Relaxed point defects in ZnMoO4 (P2/c)

Each is one defect in a periodic cell, named by the atoms that it adds and removes. Nearby atoms may have rearranged, and its site needn't be the most stable one. Unless it was free, the lattice is the bulk crystal's, which may come from another functional.

O in place of one Mo atom (Mo15O65Zn16, charge +2, atomic moments summing to 1.7 μB), loosely relaxed in r2SCAN:
96
Lattice="9.3533 -5.7417 -0.0011 -9.3533 -5.7417 0.0011 0.0199 -5.7417 -9.7382" pbc="T T T"
O -3.321 -14.926 -9.452
O -3.415 -9.179 -9.474
O 1.192 -15.077 -9.38
O 1.343 -9.181 -9.417
O -3.513 -12.186 -9.297
O 0.89 -11.979 -9.268
O 1.141 -6.445 -9.255
O 5.715 -12.197 -9.243
Zn -4.623 -10.499 -8.567
Mo -2.34 -13.276 -8.533
Zn -0.021 -10.292 -8.511
Zn 4.732 -10.346 -8.547
Mo -2.388 -7.526 -8.528
Mo 2.329 -7.529 -8.51
Zn -0.081 -16.27 -8.398
O 2.273 -13.062 -7.985
O -5.796 -12.233 -7.763
O -1.069 -12.224 -7.829
O -1.199 -6.445 -7.762
O -1.338 -14.97 -7.598
O 3.196 -12.263 -7.567
O -1.351 -9.179 -7.618
O 3.383 -9.244 -7.557
O -5.869 -9.394 -7.494
O 1.463 -13.559 -6.998
O -3.38 -8.019 -6.996
O 1.344 -7.985 -6.969
O 6.013 -7.985 -7.025
O -3.484 -10.805 -6.843
O 5.774 -10.793 -6.838
O 1.143 -10.705 -6.775
O 1.166 -4.999 -6.79
Zn -0.041 -12.445 -6.086
Mo -6.863 -9.756 -6.084
Mo -2.345 -9.692 -6.086
Mo 2.379 -9.678 -6.052
Mo 7.001 -9.717 -6.095
Zn -0.008 -6.775 -6.095
Zn 4.711 -6.795 -6.076
Zn -4.651 -6.882 -6.014
O -1.12 -10.758 -5.353
O 3.556 -10.758 -5.281
O -1.163 -5.043 -5.336
O -1.287 -13.75 -5.204
O -5.803 -10.901 -5.249
O -1.283 -8.005 -5.159
O -5.952 -8.076 -5.149
O 3.369 -7.969 -5.121
O -7.993 -9.18 -4.565
O -3.335 -9.208 -4.581
O 6.003 -9.197 -4.595
O 1.406 -9.186 -4.455
O 1.166 -12.177 -4.433
O -3.483 -6.446 -4.423
O 1.115 -6.388 -4.361
O 5.856 -6.422 -4.409
Zn 4.824 -10.572 -3.705
Zn -4.651 -10.37 -3.652
Zn 0.007 -10.41 -3.687
Mo -7.069 -7.556 -3.656
Mo 2.309 -7.461 -3.682
Mo 7.07 -7.499 -3.695
Zn 0.043 -4.595 -3.666
Mo -2.287 -7.521 -3.647
O -1.102 -12.165 -2.933
O -5.821 -6.485 -2.928
O -1.114 -6.441 -2.879
O 3.505 -6.44 -2.865
O -1.314 -3.473 -2.75
O -5.991 -9.259 -2.662
O -1.273 -9.201 -2.73
O 3.619 -9.142 -2.599
O -3.332 -7.99 -2.165
O 6.084 -7.943 -2.16
O 1.434 -8.063 -2.052
O 1.309 -2.275 -2.14
O 1.102 -10.835 -2.001
O -3.555 -5.031 -1.973
O 5.828 -4.975 -1.986
O 1.129 -5.04 -1.907
O 3.803 -8.582 -1.358
Zn -4.71 -6.841 -1.251
Zn 4.834 -6.606 -1.309
Mo -2.365 -3.919 -1.252
Mo -2.284 -9.67 -1.222
Zn -0.004 -6.839 -1.242
Mo 2.361 -3.983 -1.177
Zn -0.022 -1.1 -1.216
Mo 2.093 -9.753 -1.03
O -1.176 -10.805 -0.462
O -1.214 -4.967 -0.454
O -5.942 -5.059 -0.418
O 3.481 -5.125 -0.38
O -1.32 -8.027 -0.326
O 3.355 -2.291 -0.276
O -1.368 -2.233 -0.28

O in place of one Mo atom (Mo15O65Zn16, charge +4, atomic moments summing to 1.7 μB), loosely relaxed in r2SCAN:
96
Lattice="9.3533 -5.7417 -0.0011 -9.3533 -5.7417 0.0011 0.0199 -5.7417 -9.7382" pbc="T T T"
O -3.286 -14.898 -9.456
O -3.344 -9.2 -9.455
O 1.339 -9.243 -9.461
O 1.208 -15.09 -9.361
O -3.439 -12.187 -9.273
O 5.701 -12.196 -9.262
O 1.147 -6.484 -9.272
O 1.472 -12.111 -9.15
Zn -4.522 -10.553 -8.615
Zn 4.74 -10.301 -8.59
Mo -2.24 -13.264 -8.507
O 2.368 -12.789 -8.523
Zn -0.027 -10.299 -8.456
Mo -2.401 -7.521 -8.536
Mo 2.357 -7.533 -8.522
Zn -0.117 -16.295 -8.429
O 3.251 -12.1 -7.885
O -5.787 -12.225 -7.772
O -0.987 -12.197 -7.785
O -1.2 -6.446 -7.771
O -5.845 -9.347 -7.681
O -1.297 -14.943 -7.589
O -1.355 -9.157 -7.587
O 3.375 -9.241 -7.582
O -3.407 -8.008 -7.008
O 1.342 -8.031 -6.999
O 6.047 -7.98 -7.028
O 5.781 -10.771 -6.874
O 1.263 -5.066 -6.885
O -3.478 -10.796 -6.833
O 1.16 -10.792 -6.8
Mo -6.761 -9.763 -6.286
Mo -2.36 -9.664 -6.078
Mo 2.374 -9.702 -6.077
Mo 6.97 -9.694 -6.099
Zn -0.011 -6.827 -6.128
Zn 4.73 -6.819 -6.08
Zn -0.159 -12.359 -5.959
Zn -4.664 -6.857 -6.033
O 0.893 -14.338 -5.934
O 3.565 -10.809 -5.355
O -1.169 -5.033 -5.371
O -5.77 -10.835 -5.309
O -1.133 -10.708 -5.304
O -6.099 -8.058 -5.249
O -1.306 -7.987 -5.154
O 7.965 -7.981 -5.171
O 3.363 -7.977 -5.14
O -8.278 -9.146 -4.697
O -3.375 -9.167 -4.583
O 5.978 -9.204 -4.589
O 1.416 -9.212 -4.485
O 1.195 -12.184 -4.407
O -3.516 -6.439 -4.421
O 1.115 -6.371 -4.399
O 5.812 -6.4 -4.384
Zn 4.854 -10.538 -3.685
Zn -4.655 -10.367 -3.664
Mo -2.333 -7.535 -3.655
Mo 2.306 -7.458 -3.708
Mo 7.023 -7.467 -3.653
Zn -0.005 -10.366 -3.642
Mo -6.966 -7.46 -3.597
Zn -0.161 -4.797 -3.622
O -1.117 -12.143 -2.923
O -5.776 -6.372 -2.907
O -1.148 -6.439 -2.889
O 3.499 -6.44 -2.9
O -6.078 -9.213 -2.821
O -1.287 -9.167 -2.721
O -1.284 -3.463 -2.717
O 3.619 -9.143 -2.602
O -3.354 -7.987 -2.152
O 1.331 -2.236 -2.165
O 1.439 -8.058 -2.058
O 6.082 -7.98 -2.137
O 1.11 -10.834 -1.997
O 5.826 -4.966 -2.002
O 1.126 -5.071 -1.948
O -3.492 -5.032 -1.935
O 3.799 -8.591 -1.367
Zn -0.003 -6.864 -1.281
Zn 4.851 -6.618 -1.348
Mo -2.301 -9.667 -1.225
Zn -4.651 -6.828 -1.177
Mo -2.276 -3.952 -1.208
Mo 2.319 -3.962 -1.23
Zn -0.038 -1.079 -1.226
Mo 2.104 -9.766 -1.018
O -1.181 -10.797 -0.472
O 3.532 -5.052 -0.506
O -5.922 -5.071 -0.42
O -1.09 -5.031 -0.432
O -1.253 -8.009 -0.298
O 3.351 -2.291 -0.307
O -1.354 -2.241 -0.278

O in place of one Mo atom (Mo15O65Zn16, charge -2), loosely relaxed in r2SCAN:
96
Lattice="9.3533 -5.7417 -0.0011 -9.3533 -5.7417 0.0011 0.0199 -5.7417 -9.7382" pbc="T T T"
O -3.324 -14.914 -9.456
O -3.282 -9.22 -9.451
O 1.263 -15.123 -9.44
O 1.343 -9.243 -9.424
O -3.479 -12.178 -9.281
O 5.796 -12.181 -9.268
O 1.157 -6.484 -9.26
O 1.442 -12.131 -9.144
Zn -4.607 -10.454 -8.597
Zn 4.719 -10.352 -8.57
Mo -2.31 -13.258 -8.499
O 2.346 -12.855 -8.513
Zn -0.006 -10.353 -8.474
Mo -2.329 -7.517 -8.545
Mo 2.359 -7.549 -8.523
Zn -0.03 -16.198 -8.449
O 3.255 -12.133 -7.897
O -5.794 -12.226 -7.784
O -1.083 -12.183 -7.775
O -1.157 -6.437 -7.763
O -1.357 -14.964 -7.592
O -5.902 -9.378 -7.603
O -1.316 -9.172 -7.588
O 3.369 -9.244 -7.623
O -3.371 -7.985 -7.021
O 1.326 -8.047 -7.028
O 5.998 -7.957 -7.005
O 5.774 -10.782 -6.859
O 1.272 -13.9 -6.756
O -3.483 -10.767 -6.833
O 1.122 -10.8 -6.845
O 1.128 -5.124 -6.825
Mo -7.031 -9.603 -6.269
Zn 0.033 -12.574 -6.079
Mo -2.322 -9.673 -6.062
Mo 2.337 -9.72 -6.112
Mo 6.971 -9.702 -6.072
Zn -4.688 -6.858 -6.066
Zn 0.09 -6.789 -6.067
Zn 4.6 -6.675 -6.052
O 3.532 -10.844 -5.416
O -5.851 -10.748 -5.318
O -1.13 -10.734 -5.306
O -1.182 -5.017 -5.331
O -5.972 -8.018 -5.17
O -1.319 -7.957 -5.176
O 3.365 -8.032 -5.217
O 8.01 -8.011 -5.172
O -3.346 -9.192 -4.563
O 1.306 -9.235 -4.648
O 5.969 -9.233 -4.567
O 1.134 -12.198 -4.392
O 1.157 -6.523 -4.359
O -3.522 -6.416 -4.396
O 5.839 -6.441 -4.404
O 1.391 -3.502 -4.436
Zn -4.756 -10.399 -3.725
Mo -7.068 -7.598 -3.673
Mo -2.33 -7.494 -3.652
Mo 7.022 -7.519 -3.654
Zn 0.098 -4.727 -3.667
Zn 4.598 -10.465 -3.642
Zn 0.098 -10.398 -3.576
Mo 2.412 -7.604 -3.63
O -1.146 -12.184 -2.904
O 3.297 -9.247 -2.881
O -5.814 -6.521 -2.946
O 3.562 -6.459 -2.914
O -1.137 -6.418 -2.908
O -5.969 -9.237 -2.661
O -1.315 -9.192 -2.742
O -1.275 -3.492 -2.74
O -3.342 -7.956 -2.128
O 1.313 -8.021 -2.135
O 6.036 -8.012 -2.138
O 1.329 -2.29 -2.092
O 1.193 -10.749 -1.987
O -3.478 -5.015 -1.973
O 5.822 -4.994 -1.998
O 1.161 -5.104 -1.892
Zn 0.095 -0.931 -1.255
Mo -2.339 -9.673 -1.243
Zn 0.032 -6.864 -1.235
Zn -4.749 -6.789 -1.236
Zn 4.659 -6.834 -1.224
Mo -2.276 -3.96 -1.235
Mo 2.355 -3.979 -1.195
Mo 2.377 -9.601 -1.033
O 3.426 -8.167 -0.555
O -1.179 -10.768 -0.473
O -5.785 -5.127 -0.479
O 3.569 -5.06 -0.46
O -1.081 -5.039 -0.446
O -1.289 -7.987 -0.284
O 3.369 -2.308 -0.28
O -1.304 -2.214 -0.303

O in place of one Mo atom (Mo15O65Zn16, charge -4), loosely relaxed in r2SCAN:
96
Lattice="9.3533 -5.7417 -0.0011 -9.3533 -5.7417 0.0011 0.0199 -5.7417 -9.7382" pbc="T T T"
O -3.282 -9.245 -9.452
O 1.257 -15.117 -9.449
O -3.347 -14.964 -9.446
O 1.338 -9.165 -9.437
O -3.489 -12.204 -9.281
O 5.838 -12.223 -9.303
O 1.38 -11.799 -9.262
O 1.149 -6.453 -9.266
Zn -4.619 -10.454 -8.594
Zn 4.653 -10.414 -8.564
Mo -2.325 -13.291 -8.495
O 2.357 -12.61 -8.513
Zn 0.062 -10.409 -8.48
Mo -2.316 -7.548 -8.549
Mo 2.356 -7.515 -8.523
Zn -0.021 -16.195 -8.45
O -5.789 -12.197 -7.779
O 3.333 -11.795 -7.772
O -1.151 -6.462 -7.763
O -1.126 -12.225 -7.741
O -1.359 -14.988 -7.592
O -5.901 -9.378 -7.6
O -1.293 -9.221 -7.598
O 3.377 -9.165 -7.609
O -3.367 -8.001 -7.034
O 1.317 -8.043 -7.048
O 5.984 -7.99 -6.992
O -3.474 -10.776 -6.842
O 1.08 -10.791 -6.761
O 5.796 -10.797 -6.842
O 1.136 -5.164 -6.833
O 1.194 -13.993 -6.711
Mo -7.066 -9.589 -6.283
Zn -4.823 -6.844 -6.246
Zn 0.059 -12.577 -6.087
Mo -2.318 -9.685 -6.06
Mo 2.361 -9.738 -6.135
Mo 6.97 -9.711 -6.065
Zn 0.09 -6.808 -6.062
Zn 4.58 -6.663 -6.044
O -1.139 -10.751 -5.287
O 3.546 -10.79 -5.338
O -5.856 -10.748 -5.314
O -1.173 -5.024 -5.318
O -5.979 -8.016 -5.188
O -1.316 -7.975 -5.182
O 3.366 -8.023 -5.225
O 8.017 -8.02 -5.163
O 1.304 -9.213 -4.67
O -3.348 -9.217 -4.568
O 5.973 -9.243 -4.559
O 1.131 -12.219 -4.383
O -3.522 -6.452 -4.421
O 1.146 -6.536 -4.357
O 5.843 -6.457 -4.417
O 1.418 -3.52 -4.393
Zn -4.797 -10.395 -3.715
Mo -7.065 -7.63 -3.672
Mo -2.328 -7.5 -3.652
Mo 7.023 -7.527 -3.654
Zn 0.096 -4.747 -3.674
Zn 4.598 -10.488 -3.629
Zn 0.138 -10.394 -3.595
Mo 2.404 -7.63 -3.636
O -1.15 -12.199 -2.891
O 3.276 -9.261 -2.913
O -5.806 -6.537 -2.95
O 3.562 -6.477 -2.925
O -1.14 -6.449 -2.886
O -1.314 -9.216 -2.741
O -1.279 -3.501 -2.747
O -5.962 -9.213 -2.638
O -3.344 -7.976 -2.123
O 1.317 -8.017 -2.121
O 6.029 -8.02 -2.144
O 1.327 -2.281 -2.084
O 1.196 -10.748 -1.994
O -3.487 -5.025 -1.986
O 1.15 -5.049 -1.965
O 5.83 -5.012 -2.02
Zn 0.114 -0.919 -1.265
Mo -2.345 -9.685 -1.247
Zn -4.749 -6.809 -1.245
Zn 4.635 -6.836 -1.221
Mo -2.276 -3.97 -1.241
Mo 2.335 -3.994 -1.174
Mo 2.406 -9.59 -1.025
Zn 0.184 -6.858 -1.033
O 3.494 -8.248 -0.596
O -1.187 -10.775 -0.466
O -5.796 -5.164 -0.473
O -1.102 -5.053 -0.461
O 3.611 -5.05 -0.544
O -1.292 -8.001 -0.272
O 3.376 -2.3 -0.26
O -1.291 -2.247 -0.315

O in place of one Mo atom (Mo15O65Zn16, charge -6), loosely relaxed in r2SCAN:
96
Lattice="9.3533 -5.7417 -0.0011 -9.3533 -5.7417 0.0011 0.0199 -5.7417 -9.7382" pbc="T T T"
O 1.232 -11.447 -9.702
O 1.228 -15.144 -9.481
O -3.321 -14.912 -9.425
O -3.356 -9.165 -9.445
O 1.215 -9.058 -9.352
O -3.493 -12.189 -9.309
O 5.972 -12.121 -9.259
O 1.114 -6.418 -9.236
O 3.533 -12.825 -8.666
Zn -4.61 -10.501 -8.668
Mo -2.318 -13.258 -8.507
Zn 0.033 -10.487 -8.504
Zn 4.702 -10.318 -8.508
Mo -2.289 -7.535 -8.524
Mo 2.336 -7.492 -8.521
Zn -0.034 -16.204 -8.437
O -5.775 -12.212 -7.765
O -1.085 -12.203 -7.775
O 3.751 -11.836 -7.662
O -1.104 -6.456 -7.72
O -1.286 -14.906 -7.574
O -5.86 -9.503 -7.61
O -1.278 -9.25 -7.597
O 3.357 -9.151 -7.612
O -3.315 -8.011 -7.002
O 1.334 -8.023 -7.007
O 6.003 -7.923 -7.005
O -3.462 -10.795 -6.859
O 1.336 -13.887 -6.824
O 1.143 -10.861 -6.822
O 5.917 -10.663 -6.82
O 1.124 -5.102 -6.808
Mo -7.027 -9.553 -6.305
Zn 0.112 -12.601 -6.07
Mo -2.328 -9.697 -6.072
Mo 2.34 -9.74 -6.143
Zn -4.743 -6.881 -6.116
Zn 0.105 -6.789 -6.055
Mo 7.046 -9.607 -6.025
Zn 4.526 -6.616 -6.015
O 3.554 -10.774 -5.362
O -5.869 -10.758 -5.273
O -1.131 -10.754 -5.299
O -1.143 -5.002 -5.295
O -5.953 -8.076 -5.15
O -1.303 -7.975 -5.17
O 3.384 -8.036 -5.184
O -1.346 -13.682 -5.149
O 1.259 -9.261 -4.705
O -3.347 -9.231 -4.576
O 5.976 -9.188 -4.536
O 1.354 -3.491 -4.487
O 1.16 -6.598 -4.376
O -3.518 -6.458 -4.447
O 5.791 -6.403 -4.411
O 1.138 -12.293 -4.346
Zn 4.58 -10.515 -3.662
Mo -2.314 -7.511 -3.66
Zn 0.018 -4.672 -3.728
Zn 0.114 -10.466 -3.639
Zn -4.882 -10.401 -3.63
Mo -7.058 -7.741 -3.605
Mo 2.399 -7.67 -3.612
Mo 6.936 -7.478 -3.608
O 3.173 -9.382 -2.97
O -5.808 -6.568 -2.972
O -1.202 -12.162 -2.881
O -1.162 -6.438 -2.893
O -1.319 -9.202 -2.753
O 3.518 -6.554 -2.805
O -1.347 -3.448 -2.748
O -6.058 -9.245 -2.611
O 1.156 -5.005 -2.237
O 1.267 -8.119 -2.149
O -3.353 -7.959 -2.129
O 5.956 -7.917 -2.119
O 1.107 -10.86 -2.022
O -3.583 -4.97 -2.023
O 5.828 -4.945 -2.016
O 1.266 -2.342 -2.034
Zn -4.809 -6.911 -1.267
Mo -2.381 -3.909 -1.259
Mo -2.338 -9.659 -1.248
Zn 0.061 -0.975 -1.243
Mo 2.339 -9.749 -1.062
Zn 0.232 -6.908 -1.04
Mo 2.116 -4.12 -1.042
Zn 4.343 -6.792 -0.798
O 3.496 -8.485 -0.73
O -1.197 -10.755 -0.459
O -5.855 -5.314 -0.482
O -1.303 -5.011 -0.472
O 3.627 -4.92 -0.498
O -1.29 -7.974 -0.297
O -1.308 -2.233 -0.318
O 3.302 -2.335 -0.241

O in place of one Mo atom (Mo15O65Zn16, charge +1, atomic moments summing to 0.9 μB), loosely relaxed in r2SCAN:
96
Lattice="9.3533 -5.7417 -0.0011 -9.3533 -5.7417 0.0011 0.0199 -5.7417 -9.7382" pbc="T T T"
O 1.272 -15.042 -9.421
O -3.323 -14.938 -9.439
O -3.365 -9.193 -9.443
O 1.337 -9.19 -9.422
O -3.498 -12.192 -9.29
O 0.872 -11.971 -9.264
O 1.141 -6.448 -9.257
O 5.715 -12.209 -9.243
Zn -4.606 -10.506 -8.572
Zn 4.721 -10.368 -8.554
Mo -2.322 -13.282 -8.536
Zn -0.033 -10.28 -8.505
Mo -2.373 -7.515 -8.524
Mo 2.329 -7.531 -8.508
Zn -0.023 -16.217 -8.429
O 2.281 -13.053 -7.995
O -1.057 -12.221 -7.832
O -1.187 -6.427 -7.764
O -5.794 -12.251 -7.75
O -1.324 -14.972 -7.598
O 3.203 -12.249 -7.556
O 3.381 -9.251 -7.571
O -1.341 -9.165 -7.598
O -5.85 -9.388 -7.514
O 1.467 -13.564 -7.004
O -3.375 -8.005 -6.986
O 1.329 -7.986 -6.986
O 6.022 -7.988 -7.024
O -3.472 -10.805 -6.839
O 5.776 -10.792 -6.838
O 1.14 -10.7 -6.788
O 1.177 -4.98 -6.805
Zn -0.029 -12.429 -6.089
Mo -6.843 -9.75 -6.101
Mo -2.348 -9.685 -6.075
Mo 7 -9.716 -6.097
Zn -0.008 -6.77 -6.09
Zn 4.697 -6.829 -6.059
Mo 2.385 -9.682 -6.049
Zn -4.642 -6.867 -5.993
O -5.785 -10.895 -5.266
O 3.556 -10.772 -5.283
O -1.12 -10.748 -5.34
O -1.167 -5.036 -5.332
O -1.276 -13.745 -5.201
O -5.947 -8.079 -5.155
O -1.305 -7.989 -5.149
O 3.344 -7.993 -5.141
O -7.978 -9.185 -4.57
O -3.354 -9.215 -4.572
O 6.005 -9.194 -4.596
O 1.373 -9.187 -4.501
O 1.168 -12.182 -4.443
O -3.505 -6.426 -4.387
O 1.094 -6.386 -4.381
O 5.867 -6.437 -4.409
Zn 4.76 -10.477 -3.66
Zn 0.022 -10.385 -3.663
Mo -7.069 -7.556 -3.661
Mo 2.282 -7.467 -3.656
Mo 7.085 -7.504 -3.682
Zn 0.052 -4.607 -3.672
Zn -4.648 -10.407 -3.632
Mo -2.313 -7.514 -3.635
O -1.093 -12.159 -2.926
O -5.82 -6.496 -2.938
O -1.148 -6.436 -2.874
O 3.502 -6.414 -2.912
O -1.307 -3.476 -2.754
O -5.986 -9.264 -2.666
O -1.311 -9.216 -2.732
O 3.511 -9.09 -2.65
O 6.088 -7.958 -2.155
O -3.352 -8.009 -2.144
O 1.352 -8.023 -2.115
O 1.312 -2.273 -2.139
O 1.163 -10.798 -2.039
O -3.558 -5.021 -1.954
O 1.125 -5.036 -1.909
O 5.818 -5.02 -1.949
O 3.74 -8.534 -1.3
Zn -0.008 -6.846 -1.252
Zn 4.743 -6.708 -1.294
Mo -2.304 -9.687 -1.217
Zn -4.722 -6.844 -1.245
Mo 2.361 -3.987 -1.18
Mo -2.364 -3.919 -1.24
Zn -0.003 -1.071 -1.219
Mo 2.216 -9.78 -1.034
O -1.153 -10.79 -0.459
O -1.189 -4.972 -0.466
O -5.914 -5.178 -0.407
O 3.464 -5.147 -0.382
O -1.318 -8.031 -0.322
O 3.357 -2.319 -0.277
O -1.354 -2.219 -0.278

O in place of one Mo atom (Mo15O65Zn16, charge +3, atomic moments summing to 0.9 μB), loosely relaxed in r2SCAN:
96
Lattice="9.3533 -5.7417 -0.0011 -9.3533 -5.7417 0.0011 0.0199 -5.7417 -9.7382" pbc="T T T"
O -3.294 -14.917 -9.454
O -3.335 -9.21 -9.455
O 1.345 -9.238 -9.46
O 1.235 -15.087 -9.365
O -3.445 -12.192 -9.268
O 5.731 -12.204 -9.277
O 1.145 -6.487 -9.28
O 1.46 -12.092 -9.149
Zn -4.535 -10.542 -8.613
Zn 4.714 -10.33 -8.594
Mo -2.245 -13.27 -8.51
O 2.375 -12.796 -8.527
Zn -0.002 -10.326 -8.451
Mo -2.394 -7.528 -8.533
Mo 2.356 -7.53 -8.522
Zn -0.1 -16.282 -8.436
O 3.272 -12.081 -7.883
O -5.786 -12.227 -7.765
O -1.015 -12.203 -7.77
O -1.193 -6.448 -7.777
O -5.868 -9.348 -7.679
O -1.298 -14.951 -7.585
O -1.345 -9.174 -7.587
O 3.368 -9.236 -7.586
O -3.402 -8.004 -7.01
O 1.335 -8.03 -7.001
O 6.039 -7.997 -7.025
O 5.776 -10.772 -6.877
O 1.248 -5.102 -6.879
O -3.492 -10.793 -6.831
O 1.143 -10.779 -6.776
Mo -6.803 -9.767 -6.292
Mo -2.359 -9.672 -6.08
Mo 2.37 -9.701 -6.07
Mo 6.963 -9.701 -6.093
Zn -4.691 -6.849 -6.061
Zn -0.009 -6.822 -6.122
Zn 4.723 -6.826 -6.078
O 0.911 -14.285 -5.983
Zn -0.136 -12.387 -5.971
O -1.174 -5.035 -5.37
O -5.79 -10.814 -5.302
O 3.561 -10.8 -5.342
O -1.145 -10.722 -5.304
O -6.084 -8.05 -5.24
O -1.312 -7.987 -5.157
O 7.959 -7.991 -5.17
O 3.36 -7.978 -5.142
O -8.249 -9.108 -4.707
O -3.369 -9.17 -4.579
O 5.971 -9.218 -4.58
O 1.404 -9.205 -4.49
O 1.188 -12.167 -4.392
O -3.523 -6.436 -4.42
O 1.113 -6.376 -4.397
O 5.812 -6.413 -4.389
Zn 4.808 -10.517 -3.653
Zn -4.66 -10.37 -3.661
Mo -2.334 -7.513 -3.652
Mo 2.31 -7.464 -3.691
Mo 7.023 -7.476 -3.653
Zn 0.002 -10.365 -3.642
Mo -6.972 -7.463 -3.613
Zn -0.121 -4.784 -3.649
O -1.117 -12.153 -2.92
O -5.775 -6.377 -2.91
O -1.142 -6.438 -2.882
O 3.505 -6.424 -2.918
O -6.068 -9.207 -2.822
O -1.295 -9.171 -2.726
O -1.276 -3.477 -2.725
O 3.581 -9.103 -2.604
O 1.332 -2.234 -2.165
O -3.354 -7.989 -2.147
O 1.418 -8.048 -2.07
O 6.089 -7.99 -2.138
O 1.134 -10.811 -2.006
O 1.131 -5.06 -1.964
O 5.835 -4.983 -1.998
O -3.487 -5.032 -1.934
O 3.779 -8.543 -1.321
Zn 4.823 -6.654 -1.334
Mo -2.301 -9.674 -1.225
Zn 0.03 -6.851 -1.244
Zn -4.654 -6.823 -1.181
Mo -2.267 -3.961 -1.212
Mo 2.321 -3.96 -1.238
Zn -0.031 -1.081 -1.229
Mo 2.15 -9.768 -1.012
O -1.168 -10.793 -0.475
O 3.548 -5.038 -0.531
O -5.906 -5.11 -0.425
O -1.081 -5.034 -0.43
O -1.258 -8.006 -0.295
O -1.344 -2.256 -0.282
O 3.357 -2.291 -0.306

O in place of one Mo atom (Mo15O65Zn16, charge -1, atomic moments summing to 0.8 μB), loosely relaxed in r2SCAN:
96
Lattice="9.3533 -5.7417 -0.0011 -9.3533 -5.7417 0.0011 0.0199 -5.7417 -9.7382" pbc="T T T"
O 1.289 -15.104 -9.454
O -3.325 -14.927 -9.457
O -3.298 -9.221 -9.442
O 1.343 -9.227 -9.442
O -3.48 -12.178 -9.268
O 5.798 -12.185 -9.283
O 1.154 -6.484 -9.281
O 1.424 -12.052 -9.174
Zn -4.606 -10.456 -8.583
Zn 4.69 -10.363 -8.581
Zn -0.033 -16.196 -8.463
Mo -2.294 -13.26 -8.502
O 2.348 -12.797 -8.514
Zn 0.025 -10.363 -8.462
Mo -2.346 -7.519 -8.541
Mo 2.356 -7.54 -8.522
O 3.279 -12.055 -7.868
O -5.795 -12.227 -7.763
O -1.087 -12.184 -7.761
O -1.161 -6.435 -7.777
O -1.341 -14.963 -7.6
O -5.927 -9.362 -7.592
O -1.315 -9.184 -7.587
O 3.372 -9.227 -7.601
O -3.375 -7.988 -7.022
O 1.327 -8.041 -7.024
O 6.009 -7.977 -7.006
O 5.778 -10.773 -6.868
O 1.163 -5.147 -6.855
O -3.5 -10.767 -6.831
O 1.123 -10.768 -6.786
O 1.225 -13.931 -6.645
Mo -6.972 -9.721 -6.226
Mo -2.33 -9.674 -6.072
Mo 2.367 -9.713 -6.085
Mo 6.975 -9.702 -6.086
Zn -4.709 -6.84 -6.102
Zn 0.047 -6.802 -6.1
Zn 4.638 -6.757 -6.059
Zn 0.008 -12.528 -6.049
O 3.55 -10.827 -5.364
O -5.827 -10.789 -5.29
O -1.141 -10.741 -5.307
O -1.179 -5.027 -5.349
O -5.957 -8.038 -5.156
O -1.314 -7.969 -5.172
O 3.357 -8.028 -5.178
O 8.013 -8.008 -5.167
O -8.022 -9.23 -4.555
O -3.345 -9.189 -4.568
O 1.343 -9.23 -4.576
O 5.979 -9.227 -4.572
O 1.158 -12.204 -4.38
O 1.135 -6.474 -4.387
O -3.524 -6.424 -4.41
O 5.836 -6.44 -4.407
Zn -4.707 -10.397 -3.691
Mo -7.002 -7.562 -3.67
Mo -2.328 -7.491 -3.652
Mo 7.023 -7.518 -3.654
Zn 0.04 -4.692 -3.68
Zn 0.046 -10.398 -3.616
Zn 4.656 -10.437 -3.623
Mo 2.336 -7.56 -3.636
O -1.142 -12.183 -2.9
O -5.796 -6.478 -2.92
O 3.533 -6.463 -2.928
O -1.134 -6.426 -2.893
O -6.001 -9.232 -2.726
O -1.314 -9.19 -2.738
O 3.364 -9.231 -2.749
O -1.286 -3.486 -2.734
O 1.296 -8.038 -2.151
O -3.344 -7.971 -2.134
O 6.035 -8.007 -2.141
O 1.335 -2.289 -2.129
O 1.169 -10.791 -2.018
O -3.481 -5.028 -1.954
O 5.834 -5 -1.999
O 1.144 -5.086 -1.939
Zn 4.686 -6.783 -1.259
Mo -2.329 -9.675 -1.234
Zn -4.708 -6.809 -1.209
Zn 0.052 -6.841 -1.199
Mo -2.281 -3.961 -1.22
Mo 2.329 -3.973 -1.219
Zn 0.055 -1.018 -1.248
Mo 2.315 -9.727 -1.08
O 3.478 -8.202 -0.679
O -1.16 -10.768 -0.475
O 3.57 -5.032 -0.515
O -5.825 -5.156 -0.448
O -1.085 -5.031 -0.437
O -1.285 -7.989 -0.282
O 3.366 -2.304 -0.282
O -1.316 -2.234 -0.301
